Relaxed structures from a DFT study of the gas-phase reaction Mo(MeCp)(CO)(NO) + Si(OH)(NH2)3 → MoH(OSi(NH2)3)(MeCp)(CO)(NO); second reactant: a molecular model of a silanol on nitride, surface modeled: silicon nitride

They can include metastable forms and fragments. Learned potentials proposed many of the starting structures.

A free molecule (7 C, 14 H, 1 Mo, 4 N, 3 O and 1 Si atoms, singlet), relaxed in ωB97X-D3(BJ):
30
pbc="F F F"
Mo -1.266 -0.291 -0.218
C 0.488 2.54 0.773
H 0.606 3.627 0.626
H 1.404 2.034 0.442
H 0.365 2.34 1.846
C -0.699 2.054 0.004
C -2.012 1.872 0.51
H -2.335 2.081 1.529
C -2.84 1.405 -0.559
H -3.91 1.213 -0.502
C -2.032 1.28 -1.719
H -2.365 0.945 -2.701
C -0.701 1.662 -1.366
H 0.162 1.672 -2.03
C -1.697 -1.768 1.175
O -1.941 -2.594 1.912
H -2.84 -0.915 -0.166
N 1.398 -2.864 0.771
H 2.04 -3.568 0.439
H 0.999 -3.133 1.657
Si 1.747 -1.2 0.461
N 2.272 -1.212 -1.171
H 1.779 -1.725 -1.885
H 2.796 -0.437 -1.542
N 3.025 -0.406 1.311
H 3.943 -0.822 1.334
H 2.802 0.028 2.194
O 0.425 -0.358 0.883
N -0.902 -1.427 -1.512
O -0.713 -2.034 -2.497

The reactants' complex (7 C, 14 H, 1 Mo, 4 N, 3 O and 1 Si atoms, singlet), relaxed in ωB97X-D3(BJ):
30
pbc="F F F"
Mo 0.988 -0.485 -0.028
C 0.493 2.771 1.218
H -0.381 2.503 1.832
H 0.988 3.622 1.712
H 0.142 3.12 0.235
C 1.451 1.621 1.088
C 1.605 0.557 2.018
H 1.045 0.433 2.945
C 2.65 -0.296 1.539
H 3.013 -1.196 2.034
C 3.14 0.237 0.313
H 3.975 -0.144 -0.271
C 2.385 1.43 0.035
H 2.529 2.096 -0.816
C 1.377 -0.895 -1.896
O 1.721 -1.159 -2.97
N 0.465 -2.128 0.322
O 0.1 -3.224 0.638
N -3.843 -0.195 -0.805
H -4.189 0.212 -1.658
H -4.566 -0.396 -0.136
Si -2.296 -0.893 -0.658
N -1.048 0.368 -0.398
H -1.319 0.933 0.401
H -1.026 0.989 -1.201
N -1.854 -1.6 -2.138
H -2.525 -2.178 -2.622
H -0.908 -1.897 -2.314
O -2.398 -1.766 0.714
H -1.714 -2.438 0.867
